Relaxed crystal structures

CdS (Fm-3m), relaxed in r2SCAN:
{"group": "Fm-3m", "cell": {"a": 5.453}, "sites": [["Cd", "4a", 0, 0, 0], ["S", "4b", 0.5, 0.5, 0.5]]}

MgCdAs4 (F222), relaxed in r2SCAN+rVV10:
{"group": "F222", "cell": {"a": 11.29, "b": 11.16, "c": 4.646}, "sites": [["Cd", "4a", 0, 0, 0], ["Mg", "4c", 0.25, 0.25, 0.25], ["As", "16k", 0.155, 0.0969, 0.6247]]}

BeCdAs4 (F222), relaxed in r2SCAN+rVV10:
{"group": "F222", "cell": {"a": 11.239, "b": 10.344, "c": 4.36}, "sites": [["Cd", "4a", 0, 0, 0], ["Be", "4c", 0.25, 0.25, 0.25], ["As", "16k", 0.1582, 0.1092, 0.6003]]}

BeCd2ZnAs8 (C222), relaxed in r2SCAN+rVV10:
{"group": "C222", "cell": {"a": 4.44, "b": 11.276, "c": 10.572}, "sites": [["Be", "2a", 0, 0, 0], ["Zn", "2c", 0.5, 0, 0.5], ["Cd", "4k", 0.25, 0.25, 0.766], ["As", "8l", 0.3483, 0.9092, 0.8619], ["As", "8l", 0.1338, 0.9058, 0.6514]]}

CdZnSb4 (F222), relaxed in r2SCAN+rVV10:
{"group": "F222", "cell": {"a": 12.163, "b": 11.817, "c": 4.88}, "sites": [["Cd", "4a", 0, 0, 0], ["Zn", "4c", 0.25, 0.25, 0.25], ["Sb", "16k", 0.1473, 0.1103, 0.6133]]}

BeCdAs4 (F222), relaxed in r2SCANh:
{"group": "F222", "cell": {"a": 11.317, "b": 10.374, "c": 4.368}, "sites": [["Cd", "4a", 0, 0, 0], ["Be", "4c", 0.25, 0.25, 0.25], ["As", "16k", 0.1593, 0.1083, 0.6009]]}

BeCd2ZnAs8 (P-1), relaxed in r2SCAN+rVV10:
{"group": "P-1", "cell": {"a": 9.402, "b": 7.699, "c": 8.099, "alpha": 91.04, "beta": 102.72, "gamma": 91.19}, "sites": [["Be", "2i", 0.069, 0.7448, 0.3952], ["Cd", "2i", 0.0785, 0.7521, 0.9057], ["Cd", "2i", 0.3899, 0.1045, 0.2322], ["Zn", "2i", 0.3887, 0.4023, 0.7111], ["As", "2i", 0.3751, 0.4455, 0.2309], ["As", "2i", 0.3742, 0.0792, 0.6972], ["As", "2i", 0.0587, 0.2612, 0.4053], ["As", "2i", 0.075, 0.256, 0.8686], ["As", "2i", 0.2284, 0.511, 0.4414], ["As", "2i", 0.2463, 0.0255, 0.919], ["As", "2i", 0.2091, 1.0046, 0.4274], ["As", "2i", 0.2547, 0.4935, 0.9344]]}

BeCd2ZnAs8 (P1), relaxed in r2SCAN+rVV10:
{"group": "P1", "cell": {"a": 9.767, "b": 5.437, "c": 5.398, "alpha": 90.04, "beta": 91.48, "gamma": 89.74}, "sites": [["Cd", "1a", 0.15, 0.1, 0.26], ["Be", "1a", 0.8558, 0.8947, 0.7599], ["Cd", "1a", 0.6597, 0.3621, 0.2705], ["Zn", "1a", 0.3525, 0.5704, 0.7672], ["As", "1a", 0.1298, 0.4344, 0.6042], ["As", "1a", 0.8599, 0.595, 0.0682], ["As", "1a", 0.6476, 0.0248, 0.6157], ["As", "1a", 0.367, 0.8863, 0.0936], ["As", "1a", 0.9806, 0.2438, 0.902], ["As", "1a", -0.0121, 0.7586, 0.4391], ["As", "1a", 0.4947, 0.2123, 0.9136], ["As", "1a", 0.5021, 0.7129, 0.4399]]}

CdZnAs4 (P21/c), relaxed in r2SCAN+rVV10:
{"group": "P2_1/c", "cell": {"a": 9.618, "b": 7.739, "c": 8.203, "beta": 102.34}, "sites": [["Zn", "4e", 0.0696, 0.7481, 0.3912], ["Cd", "4e", 0.3893, 0.1014, 0.2244], ["As", "4e", 0.3646, 0.442, 0.2134], ["As", "4e", 0.0672, 0.2574, 0.3928], ["As", "4e", 0.2321, 0.4988, 0.4287], ["As", "4e", 0.2239, 0.0068, 0.434]]}

CdZnAs4 (Pc), relaxed in r2SCAN+rVV10:
{"group": "Pc", "cell": {"a": 5.449, "b": 5.52, "c": 9.952, "beta": 91.11}, "sites": [["Cd", "2a", 0.265, 0.8663, 0.155], ["Zn", "2a", 0.7623, 0.3445, 0.355], ["As", "2a", 0.6082, 0.1982, 0.1366], ["As", "2a", 0.0877, 0.6582, 0.3668], ["As", "2a", 0.9112, 0.986, 0.4911], ["As", "2a", 0.4305, 0.4872, 0.5003]]}

BeCdAs4 (Pc), relaxed in r2SCAN+rVV10:
{"group": "Pc", "cell": {"a": 5.346, "b": 5.362, "c": 9.561, "beta": 91.86}, "sites": [["Cd", "2a", 0.265, 0.872, 0.155], ["Be", "2a", 0.7636, 0.3317, 0.3548], ["As", "2a", 0.6116, 0.2108, 0.1415], ["As", "2a", 0.0727, 0.6323, 0.3603], ["As", "2a", 0.9036, 0.9824, 0.4838], ["As", "2a", 0.4471, 0.4681, 0.4902]]}
